Relaxed point defects in Sc6Hf4C8Bi (P21/m)

Each is one defect in a periodic cell, named by the atoms that it adds and removes. Nearby atoms may have rearranged, and its site needn't be the most stable one. Unless it was free, the lattice is the bulk crystal's, which may come from another functional.

One interstitial He atom (Bi4C32HeHf16Sc24), relaxed in r2SCAN with the lattice free:
77
Lattice="2.8914 -0.0015 15.2548 -8.6347 -6.6569 -14.8999 2.8514 -6.6578 -15.609" pbc="T T T"
Bi -4.277 -11.646 -22.884
Sc -5.08 -9.982 -20.278
C -3.095 -9.982 -19.359
Hf -1.127 -9.981 -18.011
Sc -4 -11.646 -17.833
Sc -4.001 -8.317 -17.831
C -1.987 -11.645 -16.651
C -1.986 -8.316 -16.652
C -4.897 -9.982 -16.463
Hf -0.008 -8.316 -15.433
Hf -2.88 -9.981 -15.256
Hf -5.751 -8.316 -15.078
C -0.862 -9.98 -14.05
C -0.861 -6.651 -14.047
C -3.773 -11.646 -13.858
C -3.773 -8.316 -13.86
C -6.606 -6.651 -13.697
Hf 1.111 -6.651 -12.851
Sc -1.757 -11.645 -12.681
Sc -1.759 -8.316 -12.679
Hf -4.633 -9.98 -12.5
Hf -4.633 -6.651 -12.502
C 3.081 -6.651 -11.504
C 0.275 -8.316 -11.335
C 0.275 -4.987 -11.336
C -2.662 -9.976 -11.156
C -2.668 -6.651 -11.154
C -5.474 -8.317 -10.993
C -5.474 -4.985 -10.993
Sc 2.269 -8.324 -10.401
Sc 2.27 -4.978 -10.401
Sc -0.682 -9.98 -10.231
Sc -0.691 -6.651 -10.234
Sc -3.49 -8.315 -10.041
Sc -3.489 -4.987 -10.041
Sc -6.421 -6.651 -9.882
He 1.381 -6.648 -8.674
Bi -1.496 -8.319 -7.621
Bi -1.489 -4.987 -7.621
Sc 3.561 -6.654 -5.38
Sc 0.61 -8.32 -5.217
Sc 0.61 -4.986 -5.217
Sc -2.188 -6.653 -5.019
Sc -2.188 -3.322 -5.024
Sc -5.121 -8.317 -4.864
Sc -5.121 -4.988 -4.863
C 2.6 -8.317 -4.272
C 2.6 -4.989 -4.273
C -0.203 -6.653 -4.104
C -0.203 -3.322 -4.105
C -3.138 -8.319 -3.908
C -3.137 -4.987 -3.909
C -5.944 -6.653 -3.75
Hf 1.764 -6.653 -2.759
Hf 1.765 -3.323 -2.757
Sc -1.11 -4.987 -2.576
Sc -1.108 -1.658 -2.578
Hf -3.978 -6.653 -2.401
C 3.737 -6.653 -1.564
C 0.905 -4.988 -1.397
C 0.905 -1.659 -1.397
C -2.005 -6.653 -1.207
C -2.005 -3.322 -1.208
Hf 2.883 -4.988 -0.178
Hf 0.011 -6.653 -0.001
Hf 0.012 -3.323 -0.001
Hf -2.86 -4.987 0.176
Hf -5.731 -6.652 0.354
C 2.03 -3.324 1.205
C -0.881 -4.988 1.395
C -0.882 -1.658 1.396
Sc 1.133 -4.988 2.576
Sc 1.134 -1.659 2.574
Hf -1.741 -3.323 2.754
C 0.229 -3.327 4.099
Sc 2.21 -3.324 5.023
Bi 1.496 -1.66 7.625
